Relaxed point defects in SiGaSeAs (R3m)

Each is one defect in a periodic cell, named by the atoms that it adds and removes. Nearby atoms may have rearranged, and its site needn't be the most stable one. Unless it was free, the lattice is the bulk crystal's, which may come from another functional.

Si in place of one Se atom (As12Ga12Se11Si13, charge -1, atomic moments summing to 0.5 μB), relaxed in r2SCAN+rVV10:
48
Lattice="-7.4068 2.1382 -7.978 -1.8517 -7.4836 -7.978 -9.2585 1.0691 7.978" pbc="T T T"
Ga -9.144 -5.287 -13.43
Se -11.172 -4.291 -12.402
Si -7.406 -4.283 -12.224
As -9.256 -3.221 -9.121
As -5.549 -3.216 -9.097
As -3.691 -6.426 -9.038
As -12.995 -3.221 -9.035
As -7.404 0.016 -9.039
Si -11.108 -4.294 -8.028
Si -7.405 -4.287 -8.039
Si -3.712 -4.286 -7.981
Si -12.968 -1.08 -7.979
Si -9.262 -1.092 -8.023
Si -5.562 -1.094 -7.99
Si -14.818 -4.293 -7.884
Si -7.421 2.123 -7.887
Ga -11.11 -4.296 -5.634
Ga -7.402 -4.279 -5.642
Ga -3.688 -4.296 -5.58
Ga -12.979 -1.089 -5.582
Ga -9.264 -1.098 -5.627
Ga -5.555 -1.064 -5.587
Ga -14.93 -4.225 -5.448
Ga -16.672 -1.204 -5.441
Se -7.423 -6.408 -4.467
Se -9.256 -3.239 -4.465
Se -5.566 -3.222 -4.452
Se -12.9 -3.224 -4.431
Se -1.876 -3.174 -4.414
Se -7.443 -0.06 -4.439
Se -14.787 0.047 -4.424
Se -11.106 -0.014 -4.447
Se -3.684 -0.046 -4.422
As -11.102 -2.163 -1.06
As -7.438 -2.17 -1.053
As -3.717 -2.151 -1.096
As -9.268 1.049 -1.111
As -12.976 1.08 -1.055
As -5.552 1.064 -1.133
As -9.268 -5.355 -0.988
Si -11.118 -0.016 -0.019
Si -7.404 -0.01 -0.044
Si -3.713 -0.014 -0.031
Si -9.272 -3.217 0.097
Ga -7.414 -0.007 2.349
Ga -11.125 -0.018 2.366
Ga -3.714 -0.011 2.363
Se -9.264 1.057 3.523

As in place of one Ga atom (As13Ga11Se12Si12, charge -2), loosely relaxed in r2SCAN+rVV10:
48
Lattice="-7.4068 2.1382 -7.978 -1.8517 -7.4836 -7.978 -9.2585 1.0691 7.978" pbc="T T T"
Se -7.346 -4.266 -12.194
Se -11.418 -4.041 -11.846
As -7.365 -0.221 -9.34
As -3.702 -6.412 -9.129
As -9.254 -3.23 -9.091
As -5.454 -3.299 -9.007
As -12.993 -3.196 -8.994
Si -11.104 -4.296 -8.009
Si -7.394 -4.297 -8.004
Si -12.945 -1.051 -7.95
Si -9.212 -1.068 -8.049
Si -14.834 -4.291 -7.914
Si -3.662 -4.399 -7.834
As -8.108 2.09 -6.168
Ga -9.181 -1 -5.651
Ga -5.573 -0.959 -5.704
Ga -7.397 -4.282 -5.603
Ga -11.084 -4.24 -5.621
Ga -12.923 -1.025 -5.571
Ga -14.913 -4.207 -5.504
Ga -16.645 -1.21 -5.484
Ga -3.74 -4.391 -5.403
Se -7.379 0.282 -4.637
Se -7.398 -6.402 -4.451
Se -12.92 -3.19 -4.451
Se -9.232 -3.164 -4.459
Se -5.621 -3.052 -4.469
Se -1.838 -3.194 -4.426
Se -14.774 0.028 -4.418
Se -11.038 0.001 -4.426
Se -3.713 0 -4.44
As -9.182 -5.362 -1.152
As -3.693 -2.105 -1.057
As -9.253 1.029 -1.073
As -5.552 1.043 -1.073
As -12.901 1.077 -1.08
As -11.111 -2.217 -0.969
As -7.423 -2.161 -1.04
Si -14.78 -0.039 -0.105
Si -11.094 -0.04 0.019
Si -7.4 -0.016 0.016
Si -3.664 0.025 0.044
Si -9.242 -3.29 0.074
Ga -11.113 0.005 2.398
Ga -7.377 0.031 2.401
Ga -3.4 0.045 2.448
Se -9.259 1.101 3.541
Si -9.214 0.854 7.64

As in place of one Ga atom (As13Ga11Se12Si12, charge -4), loosely relaxed in r2SCAN+rVV10:
48
Lattice="-7.4068 2.1382 -7.978 -1.8517 -7.4836 -7.978 -9.2585 1.0691 7.978" pbc="T T T"
Se -11.166 -4.243 -12.132
Se -7.185 -3.954 -11.841
As -7.382 -0.217 -9.392
As -3.668 -6.437 -9.155
As -12.936 -3.196 -9.058
As -5.42 -3.277 -8.99
As -9.241 -3.186 -9.016
Si -11.107 -4.3 -7.992
Si -7.36 -4.299 -8.003
Si -14.872 -4.193 -7.999
Si -5.612 -1.093 -8.015
Si -3.617 -4.41 -7.874
Si -12.893 -1.1 -7.911
Si -9.128 -1.029 -7.937
As -7.001 1.807 -6.205
Ga -15.629 -4.228 -5.692
Ga -5.951 -0.528 -5.688
Ga -11.21 -4.254 -5.621
Ga -7.368 -4.221 -5.607
Ga -3.752 -4.425 -5.475
Ga -12.936 -1.14 -5.54
Ga -9.091 -0.961 -5.475
Se -5.55 -3.081 -4.593
Se -7.416 -6.384 -4.482
Se -13.061 -3.274 -4.507
Se -9.317 -3.241 -4.527
Se -1.912 -3.141 -4.467
Se -14.776 0.09 -4.497
Se -3.845 0.084 -4.527
Se -11.098 0.011 -4.44
Se -7.501 -0.358 -3.834
As -9.124 -5.247 -1.374
As -9.253 1.047 -1.105
As -5.479 1.027 -1.06
As -11.08 -2.18 -0.982
As -7.375 -2.204 -0.982
As -3.636 -2.136 -0.987
As -12.987 1.099 -1.048
Si -11.121 0.006 -0.005
Si -7.383 -0.012 -0.03
Si -9.242 -3.317 0.07
Si -3.591 0.007 0.06
Ga -7.405 0.058 2.337
Ga -11.246 0.059 2.364
Ga -9.286 -3.31 2.523
Ga -3.546 0.079 2.48
Se -9.313 1.063 3.493
Si -9.085 0.932 7.527

As in place of one Ga atom (As13Ga11Se12Si12, charge -1, atomic moments summing to 0.5 μB), loosely relaxed in r2SCAN+rVV10:
48
Lattice="-7.4068 2.1382 -7.978 -1.8517 -7.4836 -7.978 -9.2585 1.0691 7.978" pbc="T T T"
Se -7.542 -4.33 -12.473
Se -11.328 -4.071 -11.964
As -7.359 -0.147 -9.247
As -3.663 -6.432 -9.055
As -9.22 -3.222 -9.068
As -5.47 -3.297 -9.029
As -12.936 -3.179 -9.038
Si -14.783 -4.281 -7.984
Si -11.081 -4.28 -8
Si -7.375 -4.288 -7.967
Si -9.211 -1.072 -8.012
Si -12.931 -1.049 -7.952
Si -3.644 -4.353 -7.874
As -8.077 1.917 -6.067
Ga -5.543 -1.015 -5.697
Ga -11.128 -4.253 -5.606
Ga -7.413 -4.266 -5.567
Ga -14.916 -4.228 -5.586
Ga -9.238 -1.065 -5.615
Ga -12.95 -1.046 -5.562
Ga -3.738 -4.334 -5.449
Se -7.375 0.098 -4.55
Se -3.719 0.018 -4.452
Se -7.459 -6.389 -4.381
Se -12.987 -3.207 -4.436
Se -9.277 -3.195 -4.418
Se -1.841 -3.174 -4.426
Se -5.601 -3.086 -4.435
Se -14.813 -0.006 -4.404
Se -11.072 0.003 -4.405
As -9.137 -5.313 -1.178
As -7.377 -2.124 -1.067
As -12.895 1.077 -1.123
As -9.213 1.055 -1.077
As -11.103 -2.176 -1.029
As -3.672 -2.09 -1.025
As -5.496 1.056 -1.031
Si -14.754 -0.038 -0.105
Si -9.219 -3.224 0.011
Si -11.076 -0.014 -0.014
Si -7.367 -0.001 0.022
Si -3.629 0.017 0.111
Ga -9.263 -3.277 2.419
Ga -11.127 0.016 2.374
Ga -7.408 0.003 2.412
Ga -3.592 0.09 2.532
Se -9.279 1.09 3.545
Si -9.113 0.942 7.708

As in place of one Ga atom (As13Ga11Se12Si12, charge -3, atomic moments summing to 0.5 μB), loosely relaxed in r2SCAN+rVV10:
48
Lattice="-7.4068 2.1382 -7.978 -1.8517 -7.4836 -7.978 -9.2585 1.0691 7.978" pbc="T T T"
As -8.851 -5.093 -14.111
Se -11.281 -4.247 -12.063
Se -7.004 -4.013 -11.8
As -3.757 -6.396 -9.196
As -7.391 -0.145 -9.242
As -9.251 -3.212 -9.084
As -12.932 -3.194 -9.048
As -5.446 -3.229 -8.966
Si -11.09 -4.294 -7.989
Si -7.378 -4.272 -8.002
Si -14.836 -4.215 -7.988
Si -9.226 -1.076 -8
Si -5.575 -1.065 -7.957
Si -3.653 -4.395 -7.873
Si -12.938 -1.071 -7.948
Ga -15.613 -4.308 -5.707
Ga -7.394 -4.263 -5.612
Ga -11.156 -4.241 -5.605
Ga -12.97 -1.121 -5.559
Ga -9.198 -1.006 -5.591
Ga -5.687 -1.043 -5.564
Ga -3.663 -4.489 -5.47
Ga -16.689 -1.291 -5.47
Se -7.442 -6.412 -4.487
Se -13.012 -3.266 -4.534
Se -9.255 -3.192 -4.489
Se -5.549 -3.203 -4.474
Se -3.803 0.043 -4.493
Se -14.791 0.065 -4.468
Se -1.856 -3.201 -4.444
Se -11.106 -0.008 -4.446
Se -7.448 0.028 -4.365
As -9.155 -5.295 -1.329
As -3.688 -2.129 -1.059
As -9.26 1.056 -1.099
As -11.09 -2.192 -0.961
As -7.406 -2.155 -1.024
As -5.514 1.048 -1.05
As -12.97 1.084 -1.035
Si -11.107 -0.005 0.013
Si -7.408 0.001 -0.011
Si -3.635 0 0.036
Si -9.228 -3.32 0.059
Ga -11.188 0.023 2.39
Ga -7.434 0.011 2.359
Ga -3.583 0.054 2.464
Se -9.298 1.069 3.525
Si -9.204 1.021 7.598

As in place of one Si atom (As13Ga12Se12Si11, charge -1), relaxed in r2SCAN+rVV10:
48
Lattice="-7.4068 2.1382 -7.978 -1.8517 -7.4836 -7.978 -9.2585 1.0691 7.978" pbc="T T T"
Ga -9.219 -5.435 -13.569
Se -11.086 -4.3 -12.388
Se -7.404 -4.263 -12.343
As -3.946 -6.307 -9.233
As -7.42 -0.11 -9.128
As -12.919 -3.221 -9.008
As -9.257 -3.218 -9.023
As -5.548 -3.166 -9.044
Si -14.799 -4.258 -7.972
Si -11.069 -4.306 -7.954
Si -7.389 -4.268 -7.978
Si -3.74 -4.301 -8.021
Si -9.251 -1.064 -7.968
Si -5.599 -1.046 -7.961
Ga -14.838 -4.252 -5.577
Ga -11.099 -4.288 -5.569
Ga -7.402 -4.281 -5.579
Ga -3.706 -4.326 -5.622
Ga -12.963 -1.063 -5.594
Ga -9.226 -1.057 -5.569
Ga -5.594 -1.076 -5.566
Se -1.854 -3.222 -4.463
Se -7.396 -6.425 -4.407
Se -12.956 -3.2 -4.416
Se -9.256 -3.207 -4.402
Se -5.527 -3.234 -4.414
Se -14.818 0.001 -4.416
Se -11.105 0.013 -4.432
Se -3.714 -0.002 -4.432
Se -7.405 -0.058 -4.293
As -9.007 -5.247 -1.243
As -11.116 -2.161 -1.063
As -7.396 -2.092 -1.056
As -3.704 -2.137 -1.065
As -9.285 1.067 -1.07
As -5.615 1.083 -1.053
As -12.99 1.083 -1.041
As -11.107 -6.345 -0.159
Si -9.224 -3.235 -0.039
Si -5.553 -3.21 -0.007
Si -11.138 -0.018 -0.021
Si -7.453 0.042 0.025
Si -3.734 0.024 -0.034
Ga -9.248 -3.238 2.364
Ga -11.118 0 2.371
Ga -7.421 0.012 2.408
Ga -3.682 0.017 2.365
Se -9.277 1.061 3.595

As in place of one Si atom (As13Ga12Se12Si11, charge -3), loosely relaxed in r2SCAN+rVV10:
48
Lattice="-7.4068 2.1382 -7.978 -1.8517 -7.4836 -7.978 -9.2585 1.0691 7.978" pbc="T T T"
Ga -9.329 -5.504 -13.543
Se -11.15 -4.282 -12.344
Se -7.463 -4.272 -12.332
As -3.754 -6.434 -9.124
As -13.004 -3.271 -8.953
As -9.238 -3.169 -8.985
As -5.535 -3.233 -9.033
As -7.377 -0.023 -9.036
Si -3.732 -4.394 -8.044
Si -15.16 -4.297 -7.989
Si -11.097 -4.256 -7.968
Si -7.387 -4.262 -7.961
Si -5.596 -1.121 -7.964
As -17.794 -4.374 -7.868
Si -9.242 -1.005 -7.939
Ga -11.13 -4.306 -5.591
Ga -7.419 -4.279 -5.558
Ga -3.735 -4.333 -5.646
Ga -14.913 -4.241 -5.622
Ga -12.983 -1.074 -5.639
Ga -5.614 -1.069 -5.57
Ga -9.252 -1.032 -5.551
Se -1.852 -3.235 -4.51
Se -14.867 -0.026 -4.472
Se -7.432 -6.438 -4.4
Se -12.999 -3.208 -4.446
Se -9.301 -3.192 -4.423
Se -5.539 -3.232 -4.396
Se -11.149 0.027 -4.438
Se -3.734 0.005 -4.44
Se -7.421 -0.115 -4.226
As -8.688 -4.964 -1.596
As -9.292 1.093 -1.058
As -11.135 -2.151 -1.047
As -3.704 -2.112 -1.04
As -7.378 -2.019 -1.025
As -13.031 1.056 -1.029
As -5.603 1.109 -1.032
Si -9.198 -3.236 -0.142
Si -5.562 -3.243 -0.05
Si -3.678 0.086 -0.057
Si -11.153 0.003 -0.025
Si -7.45 0.103 0.046
Ga -9.279 -3.309 2.279
Ga -3.709 0.037 2.339
Ga -11.135 0.009 2.363
Ga -7.471 0.025 2.419
Se -9.315 1.064 3.629

As in place of one Si atom (As13Ga12Se12Si11, charge -5), loosely relaxed in r2SCAN+rVV10:
48
Lattice="-7.4068 2.1382 -7.978 -1.8517 -7.4836 -7.978 -9.2585 1.0691 7.978" pbc="T T T"
Ga -9.21 -5.272 -13.555
Se -11.141 -4.278 -12.346
Se -7.366 -4.255 -12.24
As -7.434 -0.103 -9.156
As -3.697 -6.475 -8.99
As -12.978 -3.283 -8.961
As -9.31 -3.288 -8.985
As -5.559 -3.249 -9.029
Si -15.215 -4.168 -8.105
Si -9.217 -1.076 -8.088
Si -3.778 -4.386 -7.996
Si -7.408 -4.301 -7.98
Si -5.677 -1.11 -8.048
Si -11.131 -4.342 -7.902
As -17.813 -3.853 -7.859
Ga -14.84 -4.164 -5.702
Ga -9.255 -1.032 -5.709
Ga -5.613 -1.048 -5.658
Ga -7.4 -4.271 -5.583
Ga -3.737 -4.303 -5.605
Ga -12.953 -1.082 -5.622
Ga -11.122 -4.311 -5.528
Se -9.255 -3.147 -4.453
Se -11.086 0.013 -4.459
Se -3.757 0.041 -4.489
Se -7.372 -6.418 -4.391
Se -12.945 -3.186 -4.354
Se -5.566 -3.172 -4.399
Se -1.881 -3.235 -4.418
Se -14.784 0.007 -4.402
Se -7.442 0.004 -4.43
As -8.455 -4.852 -1.882
As -3.75 -2.151 -1.07
As -11.149 -2.24 -0.979
As -9.317 1.022 -0.983
As -5.642 1.039 -1.012
As -13.035 1.064 -0.989
As -7.505 -2.146 -0.889
Si -9.433 -3.673 -0.05
Si -3.705 0.032 -0.062
Si -5.601 -3.247 -0.045
Si -11.182 -0.063 0.034
Si -7.458 0.012 0.095
Ga -9.237 -3.263 2.334
Ga -3.692 0.015 2.318
Ga -11.129 -0.009 2.422
Ga -7.443 0.047 2.466
Se -9.303 1.064 3.699

As in place of one Si atom (As13Ga12Se12Si11, charge -7), loosely relaxed in r2SCAN+rVV10:
48
Lattice="-7.4068 2.1382 -7.978 -1.8517 -7.4836 -7.978 -9.2585 1.0691 7.978" pbc="T T T"
As -9.339 -5.208 -15.39
Ga -8.94 -5.415 -12.952
Se -11.029 -4.285 -12.194
Se -7.259 -4.399 -11.64
As -4.067 -6.286 -9.542
As -7.473 -0.01 -9.15
As -9.373 -3.291 -9.093
As -13.035 -3.233 -8.967
As -5.683 -3.127 -9.002
Si -3.855 -4.405 -8.169
Si -11.177 -4.344 -7.954
Si -7.51 -4.292 -7.974
Si -9.247 -1.117 -8.039
Si -14.946 -4.263 -7.904
Si -5.761 -1.02 -7.919
Ga -2.71 -5.1 -6.172
Ga -9.088 0.126 -6.038
Ga -15.079 -3.455 -5.683
Ga -16.304 -1.273 -5.74
Ga -11.067 -4.291 -5.567
Ga -7.451 -4.209 -5.563
Ga -12.844 -0.966 -5.565
Ga -5.587 -1.171 -5.517
Se -5.44 -3.364 -4.625
Se -1.692 -3.434 -4.567
Se -3.706 -0.036 -4.561
Se -7.345 -6.401 -4.521
Se -12.952 -3.165 -4.502
Se -9.304 -3.182 -4.463
Se -11.065 0.097 -4.391
Se -14.698 0.045 -4.344
Se -7.431 -0.245 -4.205
As -11.266 -2.115 -1.248
As -3.746 -2.166 -1.092
As -7.422 -2.136 -1.08
As -9.375 -5.365 -1.017
As -9.358 0.996 -1.016
As -5.681 1.032 -1.019
As -13.098 1.065 -0.989
Si -9.392 -3.169 -0.094
Si -3.662 0.065 -0.149
Si -5.59 -3.206 0.025
Si -11.255 -0.094 -0.016
Si -7.494 -0.039 0.057
Ga -3.373 0.024 2.239
Ga -11.22 -0.2 2.379
Ga -7.391 0.004 2.439
Se -9.347 0.998 3.499

As in place of one Si atom (As13Ga12Se12Si11, charge -2, atomic moments summing to 0.4 μB), loosely relaxed in r2SCAN+rVV10:
48
Lattice="-7.4068 2.1382 -7.978 -1.8517 -7.4836 -7.978 -9.2585 1.0691 7.978" pbc="T T T"
Ga -9.46 -5.478 -13.548
Se -7.514 -4.307 -12.428
Se -11.188 -4.243 -12.246
As -3.716 -6.406 -9.072
As -7.423 -0.084 -9.085
As -12.879 -3.203 -9.03
As -9.218 -3.218 -8.993
As -5.517 -3.205 -9.018
Si -14.84 -4.217 -8.079
As -18.232 -4.309 -7.977
Si -11.055 -4.299 -7.962
Si -3.704 -4.329 -7.98
Si -5.58 -1.045 -7.965
Si -7.354 -4.271 -7.941
Si -9.244 -1.063 -7.942
Ga -14.955 -4.272 -5.693
Ga -11.149 -4.304 -5.583
Ga -3.749 -4.32 -5.579
Ga -12.989 -1.081 -5.608
Ga -9.259 -1.064 -5.55
Ga -5.613 -1.044 -5.581
Ga -7.426 -4.283 -5.542
Se -13.046 -3.236 -4.468
Se -1.849 -3.223 -4.486
Se -14.868 -0.03 -4.455
Se -3.723 0.016 -4.462
Se -7.442 -6.436 -4.377
Se -9.314 -3.212 -4.403
Se -5.564 -3.196 -4.388
Se -11.143 -0.002 -4.411
Se -7.428 -0.086 -4.271
As -8.821 -5.09 -1.491
As -11.115 -2.16 -1.065
As -7.363 -2.045 -1.059
As -12.993 1.085 -1.07
As -9.253 1.073 -1.071
As -3.678 -2.107 -1.029
As -5.521 1.105 -1.031
Si -9.18 -3.233 -0.125
Si -5.544 -3.201 -0.021
Si -11.129 -0.006 -0.05
Si -3.656 0.049 0.026
Si -7.395 0.08 0.026
Ga -9.285 -3.281 2.286
Ga -11.137 -0.003 2.34
Ga -7.452 0.01 2.405
Ga -3.702 0.03 2.421
Se -9.313 1.051 3.594

As in place of one Si atom (As13Ga12Se12Si11, charge -6, atomic moments summing to 0.4 μB), loosely relaxed in r2SCAN+rVV10:
48
Lattice="-7.4068 2.1382 -7.978 -1.8517 -7.4836 -7.978 -9.2585 1.0691 7.978" pbc="T T T"
As -9.43 -5.311 -15.574
Ga -8.999 -5.43 -13.175
Se -11.016 -4.267 -12.287
Se -7.211 -4.261 -11.969
As -4.08 -6.242 -9.536
As -7.473 -0.002 -9.157
As -9.344 -3.286 -9.107
As -5.702 -3.091 -9.045
As -13.038 -3.229 -8.944
Si -3.877 -4.331 -8.186
Si -9.269 -1.113 -8.054
Si -11.156 -4.311 -7.955
Si -7.496 -4.262 -7.961
Si -14.94 -4.2 -7.861
Si -5.736 -0.997 -7.936
Ga -2.644 -5.035 -6.255
Ga -9.13 0.096 -6.044
Ga -11.003 -4.261 -5.565
Ga -12.914 -1.014 -5.598
Ga -14.847 -4.235 -5.489
Ga -7.436 -4.182 -5.547
Ga -16.408 -1.215 -5.526
Ga -5.661 -1.186 -5.546
Se -5.446 -3.321 -4.567
Se -7.332 -6.391 -4.507
Se -1.775 -3.342 -4.509
Se -12.9 -3.192 -4.456
Se -3.717 -0.08 -4.492
Se -9.271 -3.165 -4.421
Se -11.09 0.055 -4.44
Se -14.672 0.059 -4.286
Se -7.424 -0.172 -4.205
As -11.255 -2.12 -1.212
As -3.75 -2.13 -1.092
As -9.344 -5.369 -0.988
As -7.515 -2.173 -0.997
As -9.352 1.032 -1.019
As -13.081 1.117 -0.959
As -5.693 1.078 -1.044
Si -3.685 0.097 -0.151
Si -5.621 -3.183 0.003
Si -11.246 -0.073 -0.042
Si -7.497 -0.028 0.043
Si -9.419 -3.282 0.108
Ga -3.446 0.032 2.247
Ga -11.115 -0.148 2.345
Ga -7.372 0.009 2.431
Se -9.3 1.031 3.533

Se in place of one Ga atom (As12Ga11Se13Si12, charge -1), loosely relaxed in r2SCAN+rVV10:
48
Lattice="-7.4068 2.1382 -7.978 -1.8517 -7.4836 -7.978 -9.2585 1.0691 7.978" pbc="T T T"
Se -7.375 -4.275 -12.227
Se -11.372 -4.09 -11.963
As -7.36 -0.234 -9.336
As -3.704 -6.411 -9.056
As -9.244 -3.244 -9.098
As -5.449 -3.304 -9.025
As -12.967 -3.199 -9.005
Si -9.218 -1.094 -8.053
Si -11.09 -4.299 -8.002
Si -7.382 -4.296 -8.001
Si -14.8 -4.295 -7.913
Si -12.941 -1.065 -7.94
Si -3.645 -4.348 -7.831
Se -8.044 1.952 -6.304
Ga -9.219 -1.036 -5.65
Ga -5.534 -0.983 -5.712
Ga -11.097 -4.246 -5.613
Ga -7.414 -4.246 -5.602
Ga -12.934 -1.044 -5.555
Ga -14.904 -4.2 -5.502
Ga -16.654 -1.197 -5.473
Ga -3.748 -4.349 -5.407
Se -7.373 0.255 -4.661
Se -7.474 -6.358 -4.397
Se -12.922 -3.2 -4.425
Se -9.25 -3.153 -4.44
Se -1.845 -3.186 -4.406
Se -5.631 -3.05 -4.446
Se -14.778 0.022 -4.403
Se -11.052 0.02 -4.431
Se -3.711 0.007 -4.436
As -9.134 -5.329 -1.149
As -9.233 1.035 -1.076
As -5.526 1.033 -1.051
As -12.885 1.084 -1.096
As -11.093 -2.197 -0.984
As -7.407 -2.154 -1.033
As -3.693 -2.1 -1.035
Si -14.752 -0.041 -0.117
Si -11.078 -0.027 0.014
Si -7.391 -0.015 0.027
Si -9.234 -3.26 0.085
Si -3.672 0.011 0.099
Ga -11.118 0.002 2.398
Ga -7.411 0.013 2.41
Ga -3.628 0.12 2.528
Se -9.273 1.098 3.553
Si -9.156 0.872 7.527

Se in place of one Ga atom (As12Ga11Se13Si12, charge -3), relaxed in r2SCAN+rVV10:
48
Lattice="-7.4068 2.1382 -7.978 -1.8517 -7.4836 -7.978 -9.2585 1.0691 7.978" pbc="T T T"
Se -7.317 -4.209 -12.104
Se -11.286 -4.152 -11.952
As -3.826 -6.332 -9.353
As -7.39 -0.158 -9.372
As -9.263 -3.191 -9.052
As -13.012 -3.204 -8.998
As -5.495 -3.189 -8.961
Si -11.122 -4.288 -8.005
Si -7.4 -4.284 -8.001
Si -9.154 -1.029 -7.987
Si -3.681 -4.4 -7.937
Si -14.894 -4.246 -7.903
Si -12.931 -1.066 -7.931
Si -5.64 -1.013 -7.947
Se -7.726 1.907 -6.355
Ga -11.089 -4.258 -5.628
Ga -7.406 -4.254 -5.606
Ga -12.898 -1.037 -5.568
Ga -9 -0.845 -5.562
Ga -3.674 -4.513 -5.517
Ga -14.97 -4.185 -5.487
Ga -16.652 -1.218 -5.48
Ga -5.746 -0.927 -5.527
Se -5.512 -3.182 -4.561
Se -7.4 -6.41 -4.493
Se -12.927 -3.201 -4.464
Se -9.269 -3.167 -4.513
Se -1.862 -3.213 -4.463
Se -11.024 0.047 -4.481
Se -3.73 0.005 -4.465
Se -14.766 0.034 -4.443
Se -7.368 -0.247 -3.95
As -9.184 -5.299 -1.225
As -9.274 1.042 -1.081
As -5.536 1.047 -1.062
As -11.104 -2.181 -1
As -7.413 -2.192 -1.017
As -3.663 -2.112 -1.008
As -12.992 1.095 -0.997
Si -11.126 -0.017 0.016
Si -7.408 -0.024 -0.01
Si -3.611 0.06 0.01
Si -9.258 -3.287 0.074
Ga -11.14 -0.005 2.388
Ga -7.388 0.015 2.366
Ga -3.438 0.117 2.436
Se -9.265 1.076 3.523
Si -9.328 1.018 7.462

Se in place of one Ga atom (As12Ga11Se13Si12, charge -2, atomic moments summing to 0.6 μB), loosely relaxed in r2SCAN+rVV10:
48
Lattice="-7.4068 2.1382 -7.978 -1.8517 -7.4836 -7.978 -9.2585 1.0691 7.978" pbc="T T T"
Se -7.313 -4.228 -12.15
Se -11.32 -4.126 -11.955
As -3.786 -6.352 -9.279
As -7.381 -0.157 -9.292
As -9.259 -3.198 -9.064
As -12.999 -3.204 -9.003
As -5.491 -3.212 -8.992
Si -11.11 -4.287 -8.002
Si -7.396 -4.277 -7.998
Si -12.946 -1.057 -7.956
Si -9.194 -1.052 -7.992
Si -5.57 -1.047 -7.981
Si -3.68 -4.373 -7.92
Si -14.862 -4.268 -7.911
Se -7.883 2.03 -6.272
Ga -11.087 -4.261 -5.619
Ga -7.392 -4.273 -5.599
Ga -12.921 -1.035 -5.577
Ga -9.127 -1 -5.574
Ga -5.634 -1.002 -5.573
Ga -3.698 -4.455 -5.495
Ga -14.933 -4.202 -5.496
Ga -16.637 -1.213 -5.496
Se -7.414 -6.41 -4.46
Se -12.92 -3.195 -4.461
Se -9.249 -3.204 -4.453
Se -5.546 -3.168 -4.479
Se -1.846 -3.219 -4.455
Se -11.046 0.033 -4.461
Se -14.775 0.029 -4.431
Se -3.704 -0.002 -4.443
Se -7.373 -0.074 -4.238
As -9.172 -5.31 -1.197
As -7.413 -2.156 -1.051
As -9.268 1.049 -1.085
As -5.545 1.057 -1.062
As -11.105 -2.18 -1.009
As -3.675 -2.108 -1.024
As -12.95 1.088 -1.038
Si -11.108 -0.02 0.014
Si -7.411 -0.008 -0.005
Si -3.638 0.054 0.018
Si -9.246 -3.264 0.053
Ga -11.119 -0.011 2.392
Ga -7.39 0.011 2.377
Ga -3.49 0.105 2.444
Se -9.257 1.079 3.536
Si -9.282 1.003 7.524

Se in place of one Si atom (As12Ga12Se13Si11, charge +2), loosely relaxed in r2SCAN+rVV10:
48
Lattice="-7.4068 2.1382 -7.978 -1.8517 -7.4836 -7.978 -9.2585 1.0691 7.978" pbc="T T T"
Se -9.252 -5.343 -15.825
Ga -9.259 -5.343 -13.216
Se -11.175 -4.241 -12.389
Se -7.345 -4.231 -12.395
As -3.757 -6.396 -9.084
As -12.967 -3.197 -9.089
As -9.263 -3.202 -9.097
As -5.58 -3.202 -9.101
As -7.421 -0.054 -9.072
Si -14.776 -4.307 -7.983
Si -11.114 -4.279 -8.003
Si -7.42 -4.278 -8.003
Si -9.305 -1.096 -7.968
Ga -14.769 -4.294 -5.59
Ga -11.114 -4.286 -5.603
Ga -7.409 -4.282 -5.609
Ga -3.699 -4.242 -5.608
Ga -12.972 -1.073 -5.583
Ga -9.301 -1.097 -5.575
Ga -5.522 -1.085 -5.592
Se -7.419 -6.404 -4.416
Se -12.95 -3.212 -4.404
Se -9.258 -3.23 -4.419
Se -5.555 -3.214 -4.429
Se -1.851 -3.196 -4.426
Se -7.406 -0.065 -4.404
Se -14.817 0.02 -4.417
Se -11.119 0.003 -4.404
Se -3.691 -0.004 -4.416
As -9.2 -5.315 -1.104
As -3.716 -2.15 -1.103
As -11.106 -2.132 -1.135
As -7.39 -2.141 -1.117
As -12.955 1.071 -1.13
As -9.254 1.08 -1.119
As -5.557 1.078 -1.117
Si -12.954 -3.169 -0.026
Si -9.254 -3.162 -0.019
Si -5.564 -3.218 -0.008
Si -14.771 -0.01 -0.011
Si -11.102 -0.001 -0.044
Si -7.414 -0.004 -0.034
Si -3.744 -0.033 -0.006
Ga -9.255 -3.153 2.372
Ga -11.099 0.008 2.359
Ga -7.409 0.011 2.366
Ga -3.751 -0.02 2.388
Se -9.257 1.066 3.548

Se in place of one Si atom (As12Ga12Se13Si11, charge -2), relaxed in r2SCAN+rVV10:
48
Lattice="-7.4068 2.1382 -7.978 -1.8517 -7.4836 -7.978 -9.2585 1.0691 7.978" pbc="T T T"
Ga -9.382 -5.181 -13.208
Se -7.362 -4.184 -12.304
Se -11.272 -4.168 -12.122
As -7.359 -0.506 -9.497
As -9.284 -3.293 -9.067
As -3.62 -6.452 -8.957
As -5.434 -3.281 -9.022
As -12.935 -3.218 -9.029
Si -14.905 -4.19 -8.086
Si -9.144 -1.117 -8.126
Si -11.102 -4.334 -7.978
Si -7.372 -4.261 -8.019
Si -3.621 -4.357 -7.878
Se -7.906 1.72 -7.485
Ga -14.87 -4.214 -5.682
Ga -9.175 -1.014 -5.723
Ga -5.603 -0.998 -5.701
Ga -11.113 -4.28 -5.603
Ga -7.413 -4.246 -5.615
Ga -12.943 -1.048 -5.643
Ga -3.719 -4.272 -5.505
Se -12.982 -3.195 -4.462
Se -9.269 -3.151 -4.476
Se -11.055 0.005 -4.508
Se -3.734 0.051 -4.495
Se -7.416 -6.372 -4.403
Se -1.841 -3.165 -4.424
Se -5.583 -3.111 -4.446
Se -14.767 0.032 -4.438
Se -7.398 0.002 -4.354
As -9.148 -5.235 -1.27
As -7.386 -2.093 -1.064
As -3.661 -2.118 -1.065
As -9.265 1.039 -1.058
As -12.962 1.092 -1.081
As -5.545 1.088 -1.077
As -11.097 -2.172 -1
Si -9.187 -3.278 -0.063
Si -14.856 -0.027 -0.141
Si -5.529 -3.201 -0.048
Si -11.133 -0.008 -0.016
Si -7.381 0.031 0.001
Si -3.692 0.023 -0.001
Ga -9.234 -3.176 2.346
Ga -11.12 0.035 2.365
Ga -7.402 0.046 2.389
Ga -3.679 0.058 2.397
Se -9.273 1.082 3.583
